Relaxed structures: amorphous SiO2/HfO2 with an oxide layer of 50% In and 50% Lu

Each slab has the added oxide between SiO2 below and HfO2 above. Learned potentials melted, quenched and relaxed it. DFT then relaxed only its middle, for up to 12 steps.

A slab (Hf24In4Lu4O108Si24), relaxed in r2SCAN:
164
Lattice="10.5 0 0 0 10.5 0 0 0 29" pbc="T T F"
O 1.267 0.123 5.272
O 2.345 2.781 5.444
O 0.49 7.967 5.376
O 6.557 0.323 5.466
O 9.202 10.196 5.513
O 3.813 0.568 5.584
O 9.549 5.747 5.764
Si 0.176 9.542 5.844
Si 2.338 1.19 5.901
O 1.743 5.409 5.929
O 5.148 8.707 5.873
O 7.135 4.186 6.09
Si 5.132 10.328 6.129
O 4.388 4.452 6.157
Si 0.481 6.482 6.162
O 7.004 6.656 6.185
Si 2.765 4.144 6.299
Si 7.849 10.387 6.397
Si 8.097 5.47 6.465
Si 6.256 7.944 6.804
Si 5.749 4.013 6.98
O 7.51 8.94 7.068
O 1.971 1.234 7.485
O 5.652 2.505 7.534
O 0.181 9.492 7.458
O 7.8 0.941 7.658
O 0.517 6.892 7.736
O 5.297 0.058 7.755
O 2.685 3.723 7.869
O 8.501 5.274 8.041
O 5.387 7.601 8.134
Si 6.307 1.23 8.306
O 5.978 4.854 8.371
Si 0.326 8.301 8.526
Si 2.272 2.344 8.614
Si 7.386 5.033 9.178
O 9.427 8.245 9.364
O 0.971 2.768 9.525
O 1.533 8.451 9.575
O 3.345 1.764 9.715
Si 5.338 7.919 9.714
O 6.332 1.38 9.905
O 7.502 3.675 10.001
O 6.785 8.65 10.011
O 7.74 6.297 10.129
O 4.089 8.871 10.136
Si 8.171 7.846 10.288
O 5.127 6.481 10.5
Si 2.571 8.944 10.712
Si 6.452 2.729 10.828
O 1.632 5.105 10.773
Si 1.083 3.598 10.92
O 2.185 10.471 11.102
Si 2.998 1.363 11.277
O 5.049 3.354 11.278
O 2.153 2.682 11.835
O 10.21 3.685 11.771
O 8.66 8.084 11.818
Si 5.599 6.224 12.032
O 2.407 8.088 12.088
O 7.277 2.526 12.228
In 1.227 6.401 12.242
O 6.848 5.254 12.392
O 5.963 7.773 12.397
O 3.914 1.11 12.629
O 4.396 5.737 13.025
O 9.769 1.578 13.245
Si 7.137 3.849 13.217
Si 9.901 3.165 13.291
Lu 4.155 3.437 13.27
Si 8.994 7.775 13.366
O 9.968 6.496 13.455
Si 6.316 8.581 13.742
O 6.725 10.124 13.676
O 8.611 3.984 13.854
O 9.808 9.086 13.884
In 8.553 0.325 14.098
O 1.962 5.914 14.096
O 5.968 3.567 14.249
In 3.429 10.129 14.163
O 0.6 3.583 14.298
O 7.619 7.722 14.303
O 1.393 0.234 14.498
O 4.843 8.518 14.486
Hf 3.61 6.761 14.66
In 1.808 2.166 15.237
O 3.213 3.714 15.195
Lu 0.282 5.617 15.446
O 2.348 8.259 15.356
Hf 0.506 9.328 15.631
O 3.577 0.898 15.732
O 9.394 0.18 16.085
O 9.9 7.616 16.206
O 9.613 4.278 16.438
O 4.117 6.238 16.464
Lu 3.447 4.233 17.26
O 1.644 5.787 17.345
O 1.926 2.395 17.412
O 1.598 9.684 17.416
O 7.175 5.972 17.524
O 7.141 9.419 17.511
O 4.688 2.422 17.55
Hf 8.397 7.684 17.638
Lu 3.073 7.81 17.624
O 4.358 9.495 17.624
Hf 3.516 0.806 17.738
O 7.611 2.43 17.778
Hf 8.458 0.514 17.925
Hf 8.514 4.366 17.95
O 9.478 9.142 18.549
O 9.476 6.29 18.611
O 10.146 1.007 18.906
O 4.862 4.406 18.967
Hf 5.965 2.522 19.092
O 4.689 7.54 19.141
Hf 5.812 9.395 19.108
Hf 0.967 2.513 19.18
O 10.11 3.954 19.152
Hf 0.793 5.773 19.154
Hf 5.973 6.011 19.207
Hf 0.731 9.666 19.212
O 4.875 0.74 19.36
O 1.698 7.734 19.456
O 7.343 0.591 19.634
O 2.139 0.724 19.598
O 2.133 4.206 19.611
O 7.279 7.747 19.588
O 7.28 4.241 19.695
O 0.902 2.458 21.285
O 6.148 2.464 21.29
O 0.893 5.962 21.288
O 6.145 5.958 21.275
O 0.895 9.453 21.29
O 6.148 9.454 21.283
O 3.426 2.456 21.484
O 8.674 2.461 21.478
O 3.419 5.958 21.477
O 8.672 5.961 21.487
O 3.423 9.456 21.478
O 8.673 9.461 21.491
Hf 2.31 0.706 21.77
Hf 7.561 0.711 21.774
Hf 2.309 4.207 21.768
Hf 7.558 4.211 21.768
Hf 2.305 7.707 21.772
Hf 7.56 7.71 21.769
Hf 4.894 2.458 22.873
Hf 10.145 2.46 22.867
Hf 4.896 5.957 22.86
Hf 10.143 5.959 22.876
Hf 4.894 9.455 22.866
Hf 10.146 9.459 22.877
O 0.939 0.709 23.24
O 6.187 0.707 23.241
O 0.938 4.211 23.24
O 6.188 4.214 23.241
O 6.187 7.704 23.236
O 3.748 0.706 23.297
O 8.999 0.716 23.302
O 3.747 4.209 23.294
O 8.996 4.208 23.297
O 0.937 7.71 23.25
O 3.747 7.707 23.293
O 8.995 7.71 23.302

A slab (Hf24In4Lu4O108Si24), relaxed in r2SCAN:
164
Lattice="10.5 0 0 0 10.5 0 0 0 29" pbc="T T F"
O 7.506 3.908 5.064
O 10.264 2.8 5.342
O 5.923 6.235 5.254
Si 6.281 4.722 5.825
Si 8.931 3.667 5.851
O 4.933 3.802 5.897
O 3.517 6.931 5.883
O 5.306 8.948 5.896
O 1.143 0.468 5.972
O 2.437 2.69 5.978
Si 5.055 7.336 6.12
O 4.754 1.205 6.19
O 9.44 5.187 6.16
Si 0.943 2.064 6.257
O 1.452 8.335 6.378
Si 3.985 2.627 6.527
O 1.377 5.684 6.703
Si 2.263 7.018 6.886
Si 4.836 10.209 6.854
Si 1.723 9.815 6.957
O 8.547 2.899 7.233
O 6.855 5.044 7.315
O 3.308 9.922 7.282
Si 10.419 5.594 7.382
O 5.298 7.05 7.707
O 0.447 2.175 7.827
O 3.798 2.827 8.131
O 10.167 6.987 8.158
O 5.816 10.239 8.16
Si 6.586 6.3 8.299
Si 9.658 3 8.412
O 7.691 7.498 8.364
O 1.031 9.946 8.379
O 2.628 7.058 8.467
O 10.247 4.505 8.564
Si 9.072 7.485 9.215
Si 3.36 2.445 9.645
Si 5.04 10.202 9.651
O 6.366 5.838 9.824
O 4.211 8.807 9.837
O 9.607 8.875 9.807
O 4.047 0.983 9.86
O 9.564 2.332 9.876
Si 3.043 7.677 9.9
Si 0.611 9.493 9.871
O 1.8 2.376 10.046
O 8.894 6.418 10.41
O 3.875 3.731 10.514
O 1.694 8.415 10.464
Si 0.406 1.883 10.749
O 0.507 0.269 10.834
O 3.53 6.427 10.841
O 6.114 10.265 10.861
Si 7.506 5.817 11.003
O 7.684 4.305 11.431
Si 3.64 4.948 11.537
O 0.243 2.473 12.216
O 7.082 6.934 12.152
Si 6.106 0.43 12.354
O 5.147 1.709 12.49
O 4.894 4.786 12.634
O 2.42 4.903 12.64
O 7.58 1.04 12.778
Lu 6.609 3.217 12.777
O 5.909 9.781 13.523
In 0.862 3.74 13.572
Si 6.981 6.8 13.755
O 7.498 5.252 13.954
O 10.103 10.435 14.216
O 5.466 6.926 14.303
In 8.102 10.19 14.314
Hf 3.874 5.33 14.379
Lu 4.24 8.811 14.492
O 2.219 9.612 14.534
O 7.978 7.846 14.618
O 2.958 6.99 14.687
O 9.739 4.082 14.799
O 2.481 3.718 14.895
O 7.218 2.987 14.961
Si 8.19 4.31 15.108
Si 0.953 10.476 15.073
O 1.371 1.528 15.495
Si 2.57 2.518 16.036
O 3.967 1.699 16.096
O 4.514 4.681 16.117
O 7.3 0.19 16.216
In 5.992 1.9 16.282
In 8.989 7.115 16.345
Lu 1.933 7.853 16.301
O 7.873 5.197 16.422
O 0.392 6.45 16.389
O 0.63 9.656 16.466
O 4.163 9.041 16.57
O 2.29 3.322 17.476
O 9.107 8.735 17.843
O 6.055 3.252 17.922
Hf 4.119 4.741 18.035
O 2.541 6.066 18.018
O 9.211 3.555 18.13
Lu 0.491 4.875 18.093
O 5.696 0.58 18.193
O 2.197 0.729 18.235
Hf 7.657 10.205 18.229
O 9.329 0.816 18.253
O 5.784 5.923 18.255
O 9.113 6.147 18.318
O 2.127 8.704 18.311
Hf 3.857 10.018 18.258
Hf 7.557 4.693 18.502
Hf 0.465 10.02 18.494
O 4.022 3.299 19.534
O 7.237 8.552 19.452
O 4.246 8.556 19.567
Hf 5.773 2.076 19.704
Hf 2.287 2.156 19.675
Hf 9.354 2.272 19.7
O 0.668 3.321 19.728
Hf 2.262 7.249 19.713
Hf 9.111 7.51 19.719
Hf 5.707 7.227 19.775
O 0.274 8.612 19.922
O 7.49 3.303 20.02
O 0.605 6.069 20.046
O 7.498 0.76 20.069
O 0.524 0.822 20.186
O 4.017 0.811 20.168
O 3.963 6.037 20.184
O 7.498 6.043 20.212
O 2.258 1.944 21.828
O 5.759 1.948 21.828
O 9.26 1.943 21.83
O 2.257 7.192 21.812
O 5.755 7.196 21.812
O 9.261 7.192 21.816
O 2.258 4.662 22.013
O 5.76 4.667 22.015
O 9.262 4.662 22.011
O 2.258 9.917 22.02
O 5.76 9.92 22.023
O 9.258 9.916 22.019
Hf 0.509 0.531 22.311
Hf 4.009 0.531 22.311
Hf 7.51 0.532 22.313
Hf 0.511 5.779 22.294
Hf 4.008 5.778 22.294
Hf 7.512 5.778 22.292
Hf 2.259 3.194 23.411
Hf 5.76 3.196 23.41
Hf 9.261 3.196 23.41
Hf 2.257 8.438 23.401
Hf 5.758 8.438 23.401
Hf 9.258 8.44 23.403
O 0.512 1.897 23.787
O 4.01 1.897 23.786
O 7.51 1.899 23.787
O 0.509 4.341 23.829
O 4.008 4.339 23.827
O 7.512 4.341 23.825
O 0.512 7.142 23.771
O 4.007 7.141 23.77
O 7.507 7.144 23.765
O 0.507 9.584 23.833
O 4.007 9.582 23.831
O 7.509 9.584 23.834

A slab (Hf24In4Lu4O108Si24), relaxed in r2SCAN:
164
Lattice="10.5 0 0 0 10.5 0 0 0 29" pbc="T T F"
O 0.204 5.249 5.307
O 2.096 7.242 5.441
O 9.776 2.42 5.562
O 7.37 8.236 5.646
O 7.091 1.838 5.708
O 10 7.893 5.663
O 4.869 7.239 5.777
O 8.949 10.359 5.771
Si 0.604 6.722 5.928
Si 10.411 3.842 6.144
Si 8.625 1.405 6.194
Si 8.78 8.806 6.244
O 4.255 3.054 6.312
Si 3.409 7.758 6.285
O 3.461 9.398 6.31
Si 6.324 7.329 6.498
Si 5.748 2.313 6.595
O 1.421 3.504 6.727
O 7.015 5.874 6.687
O 5.224 0.851 7.116
O 9.135 4.276 7.057
Si 2.862 2.906 7.234
Si 3.783 0.12 7.341
O 2.651 1.291 7.303
O 6.499 3.457 7.467
Si 7.624 4.631 7.511
O 0.657 6.54 7.545
O 8.755 1.414 7.837
O 3.221 7.095 7.763
O 8.639 8.682 7.893
O 6.136 8.044 7.962
Si 1.826 6.92 8.587
O 3.176 3.6 8.692
O 3.758 9.966 8.802
Si 7.291 8.768 8.852
O 7.843 4.937 9.075
O 7.026 10.352 9.1
Si 8.392 0.734 9.241
O 1.651 8.326 9.332
O 2.346 5.808 9.647
O 9.661 10.292 9.613
O 5.193 5.32 9.71
Si 3.614 4.764 9.774
Si 2.784 9.344 9.999
Si 6.74 5.001 10.305
O 8.205 1.831 10.387
O 7.312 8.233 10.361
Si 10.33 9.485 10.829
O 1.455 10.121 10.77
O 9.759 7.935 10.947
O 6.524 3.621 11.104
O 3.775 8.929 11.153
O 3.487 4.167 11.259
O 7.548 5.997 11.364
O 5.881 1.04 11.492
Si 7.036 2.13 11.483
Si 8.227 7.494 11.488
O 9.906 10.233 12.198
In 4.873 10.083 12.485
Lu 1.249 0.944 12.568
Si 2.75 4.307 12.681
O 1.77 3.002 12.831
O 1.94 5.689 12.815
O 7.811 2.233 12.928
O 8.112 7.976 13.049
O 3.219 0.581 13.243
O 0.766 7.944 13.515
O 3.861 4.149 13.896
O 5.096 8.511 13.873
Si 1.447 6.625 14.049
In 9.827 9.23 14.092
O 6.065 0.807 14.307
Si 7.31 1.866 14.411
O 0.562 0.376 14.459
In 3.121 2.221 14.465
O 0.408 5.72 14.945
O 2.798 6.985 14.912
Lu 7.179 7.67 15.066
Si 4.173 7.848 15.068
O 6.897 3.164 15.307
O 8.439 1.258 15.42
O 5.261 6.665 15.521
Lu 5.205 4.43 15.721
O 1.739 2.627 15.881
O 8.255 5.912 15.855
O 8.887 8.883 15.908
O 3.712 9.214 15.937
In 0.013 1.603 15.972
O 4.454 2.274 16.034
Si 9.773 5.263 15.989
Hf 5.144 0.254 16.06
O 9.528 3.639 16.089
O 6.398 9.26 16.321
Hf 7.921 2.669 17.225
O 6.628 0.967 17.525
O 4.113 4.498 17.546
O 10.09 5.875 17.496
O 6.646 4.308 17.619
Hf 7.965 9.677 17.59
O 1.499 0.452 17.703
O 4.085 0.505 17.795
O 9.294 1.106 17.827
Lu 2.781 2.504 17.756
O 4.19 7.609 17.867
O 1.635 7.684 17.861
O 1.653 4.35 17.988
O 7.296 7.643 18.005
Hf 2.928 9.308 18.123
Hf 8.073 5.796 18.219
Hf 2.881 5.995 18.267
O 8.918 3.756 18.631
O 9.556 9.256 18.885
Hf 0.248 0.539 19.229
Hf 5.36 4.17 19.326
Hf 0.183 4.374 19.307
Hf 0.196 7.643 19.308
Hf 5.568 7.756 19.314
Hf 5.432 0.815 19.359
O 4.188 2.515 19.449
O 1.048 2.414 19.637
O 4.267 9.4 19.647
O 6.798 9.616 19.576
O 4.227 5.899 19.721
O 6.711 2.459 19.759
O 6.722 5.881 19.78
O 1.508 6.028 19.836
O 9.396 6.14 19.758
O 1.499 9.43 19.788
O 0.342 0.719 21.433
O 5.591 0.718 21.434
O 0.342 4.218 21.43
O 5.591 4.219 21.435
O 0.341 7.724 21.432
O 5.591 7.717 21.431
O 2.87 0.723 21.627
O 8.12 0.716 21.632
O 2.87 4.221 21.629
O 8.118 4.215 21.629
O 2.869 7.724 21.624
O 8.119 7.72 21.63
Hf 1.756 2.472 21.915
Hf 7.004 2.465 21.919
Hf 1.755 5.973 21.912
Hf 7.005 5.967 21.917
Hf 1.752 9.473 21.913
Hf 7.005 9.468 21.918
Hf 4.339 0.719 23.018
Hf 9.592 0.717 23.02
Hf 4.341 4.22 23.02
Hf 9.592 4.217 23.016
Hf 4.339 7.721 23.015
Hf 9.591 7.72 23.018
O 0.387 2.471 23.388
O 3.194 2.472 23.444
O 5.636 2.468 23.392
O 8.445 2.468 23.446
O 0.388 5.972 23.386
O 3.195 5.973 23.439
O 5.638 5.972 23.392
O 8.447 5.967 23.441
O 0.383 9.473 23.388
O 3.188 9.472 23.443
O 5.63 9.468 23.386
O 8.44 9.469 23.451

A slab (Hf24In4Lu4O108Si24), relaxed in r2SCAN:
164
Lattice="10.5 0 0 0 10.5 0 0 0 29" pbc="T T F"
O 7.592 0.254 5.331
O 5.003 0.852 5.322
O 8.409 8.034 5.337
O 2.281 0.068 5.608
O 10.147 10.115 5.557
O 7.334 5.437 5.709
O 4.732 4.597 5.771
O 6.743 2.852 5.877
Si 8.635 9.6 5.859
Si 6.46 1.243 5.992
O 2.041 4.934 6.045
Si 3.574 0.929 6.12
O 3.147 2.494 6.075
O 9.927 5.965 6.142
Si 8.407 6.592 6.167
Si 6.264 4.363 6.327
Si 3.355 4.049 6.46
Si 0.918 10.482 6.506
Si 0.693 5.272 6.913
O 0.814 1.424 7.228
O 8.428 9.501 7.468
O 3.861 0.274 7.596
O 6.341 0.931 7.584
O 0.218 3.897 7.577
O 7.872 6.981 7.659
O 0.94 9.397 7.71
O 5.873 8.886 7.775
O 6.105 4.55 7.958
O 3.555 4.084 8.085
O 1.153 6.205 8.14
Si 7.405 8.448 8.164
Si 5.293 10.36 8.236
Si 0.314 2.493 8.319
O 9.287 2.164 8.712
Si 4.897 4.13 8.999
Si 0.409 9.509 9.258
O 9.552 10.341 9.386
O 1.378 2.429 9.558
Si 0.313 6.429 9.57
O 9.398 5.697 9.749
O 0.106 8.036 9.736
O 5.366 0.091 9.8
O 7.451 8.287 9.775
O 4.87 2.662 9.887
Si 8.931 1.19 10.05
O 5.346 5.099 10.206
O 7.404 1.82 10.251
O 1.419 10.326 10.322
Si 5.857 1.479 10.461
Lu 7.489 5.756 10.652
O 1.344 6.103 10.744
Si 1.14 1.409 10.806
O 10.065 1.618 11.183
Si 7.525 8.831 11.338
O 8.248 10.263 11.488
O 5.991 9.089 11.824
O 5.403 1.257 12.026
O 2.193 1.639 12
O 8.03 7.45 12.034
Lu 3.77 3.139 12.181
O 3.018 4.985 12.241
Si 2.042 6.251 12.175
O 7.557 4.771 12.525
O 2.801 7.686 12.46
Si 5.55 10.27 12.841
Lu 1.965 9.753 12.889
O 0.031 9.89 13.19
In 8.969 0.546 13.436
O 8.797 2.546 13.412
O 0.888 6.207 13.355
O 4.145 9.83 13.441
Si 7.784 3.698 13.754
O 5.665 6.792 13.781
O 6.728 10.429 13.939
In 7.664 6.564 13.996
O 6.29 3.077 14.14
O 3.649 2.934 14.269
Hf 4.085 7.722 14.25
O 8.348 4.715 14.943
Si 1.403 5.833 14.864
O 2.173 8.741 14.95
O 1.19 4.198 14.999
O 2.962 6.251 15.017
O 1.822 0.722 15.058
Si 5.05 2.896 15.162
O 8.209 8.07 15.318
O 8.653 0.527 15.574
Hf 2.042 2.584 15.669
O 5.131 8.659 15.844
Hf 7.041 9.659 15.817
O 4.798 1.482 15.915
Si 1.778 9.882 15.973
O 0.383 6.294 16.054
O 4.995 4.107 16.213
In 9.666 4.402 16.747
O 0.404 9.782 16.837
O 0.405 2.375 16.948
In 9.704 7.834 16.903
O 2.832 9.904 17.295
O 6.491 0.301 17.416
Hf 9.312 0.911 17.416
O 2.921 2.685 17.485
O 8.37 2.768 17.476
O 8.683 6.076 17.54
O 8.46 9.443 17.59
Hf 4.491 0.861 17.84
O 3.325 6.088 17.838
Lu 4.306 8.054 17.779
Hf 4.333 4.304 18.059
O 6.256 7.647 18.293
O 0.64 4.507 18.544
O 0.609 7.816 18.619
O 5.258 2.446 18.718
O 6.04 4.804 18.84
O 0.33 0.851 19.036
Hf 1.487 2.621 19.011
O 4.978 9.764 18.96
Hf 7.2 2.879 19.108
Hf 1.737 6.178 19.088
Hf 7.484 6.234 19.079
Hf 7.006 9.532 19.088
Hf 1.549 9.674 19.083
O 2.874 0.934 19.48
O 8.041 0.955 19.482
O 2.922 4.274 19.623
O 2.902 8.03 19.586
O 8.369 4.405 19.69
O 8.289 7.988 19.721
O 1.752 2.685 21.229
O 7.001 2.688 21.24
O 1.749 6.189 21.233
O 6.997 6.191 21.246
O 1.748 9.68 21.229
O 6.995 9.684 21.242
O 4.281 2.684 21.43
O 9.528 2.686 21.434
O 4.28 6.184 21.427
O 9.526 6.186 21.434
O 4.277 9.682 21.435
O 9.524 9.682 21.438
Hf 3.167 0.933 21.712
Hf 8.416 0.934 21.724
Hf 3.166 4.434 21.712
Hf 8.414 4.435 21.727
Hf 3.163 7.932 21.715
Hf 8.41 7.934 21.728
Hf 0.506 2.682 22.817
Hf 5.751 2.683 22.824
Hf 0.5 6.183 22.82
Hf 5.745 6.183 22.827
Hf 0.504 9.68 22.819
Hf 5.749 9.682 22.827
O 1.799 0.93 23.183
O 4.604 0.935 23.246
O 7.046 0.936 23.195
O 9.859 0.934 23.247
O 1.799 4.429 23.186
O 4.602 4.436 23.244
O 7.045 4.431 23.201
O 9.858 4.436 23.248
O 1.799 7.936 23.193
O 4.602 7.93 23.246
O 7.045 7.938 23.207
O 9.857 7.931 23.251

A slab (Hf24In4Lu4O108Si24), relaxed in r2SCAN:
164
Lattice="10.5 0 0 0 10.5 0 0 0 29" pbc="T T F"
O 1.678 7.81 5.266
O 2.26 10.498 5.499
O 1.025 2.388 5.708
O 9.948 6.637 5.731
O 1.518 5.007 5.764
O 4.038 8.484 5.918
O 7.526 5.428 6.037
Si 1.042 6.544 6.047
Si 2.509 8.99 6.024
Si 2.102 1.363 6.374
O 3.497 2.172 6.364
O 5.747 3.474 6.439
O 5.216 6.1 6.399
O 5.687 0.768 6.524
Si 0.705 3.779 6.483
O 9.637 4.157 6.457
Si 9.001 5.64 6.585
Si 6.244 4.941 6.884
Si 4.938 7.596 6.926
Si 4.978 2.168 6.978
O 6.199 8.6 7.199
O 1.365 6.654 7.646
O 2.074 9.091 7.576
Si 6.011 10.142 7.665
O 1.629 1.094 7.922
O 0.963 3.523 8.086
O 8.922 6.267 8.077
O 7.383 0.137 8.333
O 4.189 7.248 8.294
O 9.574 1.588 8.382
O 6.573 4.87 8.491
O 4.911 2.234 8.621
Si 1.471 7.997 8.572
Si 0.591 2.062 8.726
O 4.709 10.22 8.691
O 10.448 8.305 8.999
O 7.328 2.506 9.074
Si 8.236 1.189 9.201
Si 9.503 7.045 9.351
Si 4.634 1.035 9.647
Si 7.167 3.956 9.703
Si 3.823 7.128 9.876
O 2.309 7.803 9.924
O 3.171 1.066 10.211
O 8.721 4.215 10.152
O 0.846 1.998 10.323
O 10.438 6.052 10.253
O 8.298 7.561 10.338
O 3.794 5.598 10.414
O 8.249 0.76 10.781
O 5.653 1.075 10.861
O 6.266 4.204 10.982
O 4.484 7.913 11.138
Si 9.664 4.949 11.212
Si 2.014 1.332 11.271
Lu 2.262 4.841 11.728
Si 6.943 0.842 11.818
Si 8.318 7.348 11.946
O 1.73 10.439 11.987
O 0.259 4.216 12.069
Lu 5.501 5.7 12.081
O 2.538 2.532 12.289
O 8.731 5.812 12.254
In 2.711 8.618 12.258
O 1.659 6.75 12.526
O 6.633 9.883 12.459
O 6.803 7.402 12.579
O 9.24 8.374 12.771
O 7.011 1.899 12.99
O 3.727 5.194 13.336
Si 6.307 8.741 13.522
O 6.107 4.76 14.02
O 4.796 8.457 13.966
In 0.663 6.117 14.205
O 2.083 9.075 14.188
In 2.679 2.585 14.348
Si 9.064 8.464 14.419
O 1.162 4.05 14.737
Si 4.652 4.961 14.697
O 7.483 8.792 14.683
O 1.148 1.246 14.947
Lu 6.517 2.606 14.879
O 10.025 9.703 14.876
O 9.508 7.038 15.037
Si 1.107 10.065 15.024
O 8.605 2.994 15.158
O 4.294 3.45 15.211
O 5.246 0.972 15.534
Lu 3.426 8.105 15.745
Hf 10.325 2.947 15.762
O 1.855 6.559 15.806
O 4.593 6.078 15.88
O 1.796 9.736 16.457
O 10.302 4.391 17.296
Hf 5.203 0.634 17.401
O 7.039 1.908 17.373
O 4.222 9.267 17.372
O 10.309 1.799 17.471
O 6.727 4.541 17.596
Hf 1.657 5.657 17.588
O 6.735 7.054 17.584
O 3.165 1.414 17.689
O 3.293 4.354 17.676
O 6.919 9.884 17.671
O 10.089 9.838 17.789
In 8.502 5.875 17.88
Hf 1.401 0.514 18.027
Hf 5.091 5.823 17.968
Hf 8.483 0.599 18.07
O 3.116 6.971 18.05
O 0.202 6.895 18.216
O 5.136 2.05 19.073
Hf 3.327 3.016 19.142
Hf 6.816 3.19 19.084
Hf 6.777 8.463 19.12
Hf 10.314 3.279 19.208
Hf 10.136 8.47 19.231
Hf 3.617 8.573 19.184
O 8.596 2.053 19.443
O 8.485 7.369 19.398
O 1.454 2.006 19.465
O 5.128 7.251 19.48
O 1.665 9.559 19.471
O 5.071 4.527 19.618
O 1.449 4.601 19.556
O 8.639 4.561 19.582
O 5.116 9.852 19.675
O 8.485 9.856 19.699
O 3.322 3.41 21.297
O 6.824 3.41 21.298
O 10.325 3.412 21.3
O 3.324 8.66 21.286
O 6.821 8.662 21.286
O 10.324 8.665 21.284
O 3.323 0.686 21.48
O 6.823 0.687 21.484
O 10.323 0.691 21.482
O 3.324 5.934 21.491
O 6.825 5.935 21.49
O 10.324 5.937 21.48
Hf 1.573 4.82 21.781
Hf 5.074 4.82 21.782
Hf 8.574 4.819 21.782
Hf 1.573 10.072 21.768
Hf 5.072 10.07 21.766
Hf 8.573 10.073 21.767
Hf 3.324 2.152 22.876
Hf 6.823 2.152 22.878
Hf 10.324 2.153 22.88
Hf 3.324 7.408 22.873
Hf 6.825 7.409 22.872
Hf 10.324 7.407 22.867
O 1.572 8.698 23.239
O 5.071 8.699 23.24
O 8.57 8.698 23.236
O 1.573 1.003 23.299
O 5.072 1.004 23.297
O 8.573 1.003 23.3
O 1.575 3.446 23.253
O 5.072 3.446 23.251
O 8.572 3.445 23.254
O 1.569 6.258 23.302
O 5.074 6.259 23.305
O 8.577 6.259 23.302

A slab (Hf24In4Lu4O108Si24), relaxed in r2SCAN:
164
Lattice="10.5 0 0 0 10.5 0 0 0 29" pbc="T T F"
O 5.72 2.302 5.122
O 0.426 2.668 5.057
O 3.056 2.138 5.179
O 8.345 2.953 5.21
O 6.562 4.777 5.688
Si 6.883 3.196 5.817
Si 9.728 3.36 5.918
Si 4.426 1.811 5.97
Si 1.737 2.535 6.013
O 10.031 4.957 6.043
O 4.343 6.039 6.012
O 3.531 8.483 6.09
O 1.696 6.511 6.191
O 4.562 0.267 6.346
Si 3.181 6.99 6.592
Si 5.746 5.693 6.737
O 1.871 3.975 6.781
Si 0.891 5.282 6.883
O 1.403 1.349 7.089
O 6.633 6.939 7.225
Si 4.098 9.515 7.213
O 4.299 2.592 7.393
O 6.863 2.815 7.412
O 9.836 2.84 7.472
O 9.449 0.381 7.947
Si 0.095 1.511 8.044
O 5.412 4.876 8.098
O 5.341 8.984 8.102
Si 5.512 3.273 8.212
O 3.284 7.019 8.227
O 7.892 8.933 8.274
O 0.522 5.616 8.421
Si 6.588 8.017 8.429
O 2.936 9.624 8.365
Si 8.546 10.156 9.056
Si 2.799 8.231 9.231
O 0.676 1.749 9.529
O 5.355 2.74 9.704
O 7.364 0.545 9.769
O 1.354 7.715 9.781
Si 0.932 6.125 9.906
O 6.543 7.356 9.89
O 9.527 9.747 10.278
O 2.218 5.297 10.496
O 3.746 8.483 10.494
O 3.125 1.376 10.704
Si 1.514 1.706 10.912
O 10.178 6.011 10.925
Si 4.528 2.206 10.978
Si 7.003 0.351 11.352
Si 6.686 7.632 11.494
O 5.699 1.283 11.722
O 1.448 3.132 11.665
O 6.872 9.264 11.656
O 0.655 0.671 11.837
O 4.017 3.552 11.762
Si 2.548 4.334 11.786
Si 9.786 10.281 11.785
O 7.895 6.711 12.033
Si 3.99 8.327 12.068
O 8.437 0.788 12.159
Si 9.172 5.695 12.193
O 5.241 7.267 12.173
O 8.76 4.166 12.381
O 9.843 9.087 12.797
O 2.594 8.034 12.862
O 4.357 9.66 12.896
O 2.421 5.218 13.107
O 10.073 6.074 13.545
In 0.682 7.777 13.47
Lu 8.842 2.663 13.784
O 2.489 0.801 14.352
O 6.78 2.521 14.45
O 0.584 2.933 14.554
Hf 3.28 9.433 14.561
O 6.695 7.881 14.671
In 4.95 1.727 14.942
In 3.382 5.232 14.88
O 3.31 3.09 14.986
O 3.982 7.443 15.046
Si 1.907 2.149 15.086
O 1.32 8.769 15.229
O 5.473 5.416 15.295
Si 5.542 7.079 15.376
O 8.753 3.966 15.498
In 10.455 5.049 15.51
O 8.922 10.003 15.514
O 4.91 10.254 15.522
Lu 6.807 3.951 16.15
O 1.86 5.591 16.231
Lu 7.015 9.413 16.16
O 9.765 6.891 16.326
Hf 10.14 8.891 16.461
O 1.677 1.727 16.633
O 5.58 2.374 16.915
O 5.743 7.483 16.966
O 8.356 8.546 17.792
O 0.352 9.992 18.029
O 0.096 4.824 18.132
O 6.999 5.2 18.146
O 6.673 10.427 18.075
O 3.798 4.966 18.166
O 3.652 10.263 18.214
Hf 1.859 5.954 18.265
Hf 1.826 0.889 18.389
Lu 9.013 6.506 18.403
Hf 5.19 1.195 18.48
Hf 5.208 6.438 18.578
O 0.572 7.419 18.785
O 3.358 2.18 18.907
O 3.323 7.373 18.864
O 8.635 2.827 19.226
O 0.859 2.053 19.599
Hf 7.346 9.27 19.643
O 5.683 7.98 19.73
O 5.641 2.713 19.766
Hf 10.365 3.678 19.768
Hf 3.792 3.821 19.84
Hf 7.216 3.974 19.831
Hf 3.817 9.09 19.822
Hf 10.435 9.074 19.849
O 1.934 4.886 20.113
O 8.804 7.859 20.106
O 1.914 9.987 20.221
O 5.363 5.217 20.303
O 8.874 5.162 20.323
O 8.922 10.418 20.275
O 5.356 10.454 20.296
O 0.143 3.947 21.941
O 3.646 3.948 21.938
O 7.153 3.945 21.942
O 0.143 9.199 21.931
O 3.645 9.2 21.931
O 7.149 9.194 21.933
O 0.143 1.226 22.125
O 3.647 1.226 22.127
O 7.146 1.222 22.122
O 0.141 6.473 22.133
O 3.643 6.472 22.134
O 7.146 6.472 22.134
Hf 1.893 0.111 22.411
Hf 5.395 0.109 22.415
Hf 8.895 0.105 22.411
Hf 1.891 5.358 22.424
Hf 5.394 5.36 22.425
Hf 8.893 5.355 22.428
Hf 0.143 2.69 23.521
Hf 3.646 2.694 23.52
Hf 7.147 2.688 23.52
Hf 0.142 7.947 23.517
Hf 3.642 7.948 23.518
Hf 7.144 7.945 23.52
O 1.894 1.544 23.94
O 5.399 1.544 23.943
O 8.893 1.539 23.941
O 1.896 3.985 23.895
O 5.393 3.986 23.895
O 8.895 3.982 23.903
O 1.891 6.798 23.948
O 5.394 6.8 23.947
O 1.891 9.239 23.884
O 5.39 9.24 23.89
O 8.894 9.237 23.889
O 8.892 6.796 23.951
